Relaxed point defects in W2Ru5BeB2 (P4/mbm)

Each is one defect in a periodic cell, named by the atoms that it adds and removes. Nearby atoms may have rearranged, and its site needn't be the most stable one. Unless it was free, the lattice is the bulk crystal's, which may come from another functional.

One interstitial H atom (B12Be6HRu30W12), relaxed in r2SCAN with the lattice free:
61
Lattice="0 0 8.5951 9.1022 0.0048 0 0.0048 9.0923 0" pbc="T T T"
H 1.308 0.626 0
B 5.719 1.175 0
W 3.025 1.72 0
W 7.479 2.924 0
B 1.176 3.397 0
Be 4.554 4.548 0
B 7.932 5.71 0
W 1.632 6.17 0
W 6.182 7.471 0
B 3.414 7.905 0
Be 8.964 9.021 0
Ru 4.545 0.012 1.434
Ru 7.189 0.588 1.438
Ru 0.576 1.901 1.429
Ru 5.138 2.657 1.44
Ru 2.654 3.984 1.436
Ru 0.002 4.538 1.433
Ru 6.459 5.119 1.432
Ru 3.985 6.45 1.434
Ru 8.523 7.183 1.435
Ru 1.914 8.519 1.423
W 1.624 6.191 2.808
W 6.183 7.465 2.807
B 5.718 1.176 2.871
W 2.93 1.636 2.924
W 7.49 2.92 2.921
B 1.175 3.377 2.862
Be 4.554 4.552 2.871
B 7.932 5.71 2.871
B 3.39 7.93 2.867
Be 9.101 9.09 2.867
Ru 7.197 0.577 4.297
Ru 0.581 1.9 4.297
Ru 5.131 2.653 4.297
Ru 2.648 3.982 4.297
Ru 0.017 4.559 4.297
Ru 6.457 5.126 4.297
Ru 3.976 6.45 4.297
Ru 8.527 7.195 4.297
Ru 1.91 8.518 4.297
Ru 4.566 9.084 4.297
B 5.718 1.176 5.724
W 2.93 1.636 5.67
W 7.49 2.92 5.673
B 1.175 3.377 5.732
Be 4.554 4.552 5.724
B 7.932 5.71 5.723
B 3.39 7.93 5.727
Be 9.101 9.09 5.727
W 1.624 6.191 5.786
W 6.183 7.465 5.787
Ru 4.545 0.012 7.16
Ru 7.189 0.588 7.157
Ru 0.576 1.901 7.165
Ru 5.138 2.657 7.154
Ru 2.654 3.984 7.158
Ru 0.002 4.538 7.161
Ru 6.459 5.119 7.162
Ru 3.985 6.45 7.161
Ru 8.523 7.183 7.16
Ru 1.914 8.519 7.171
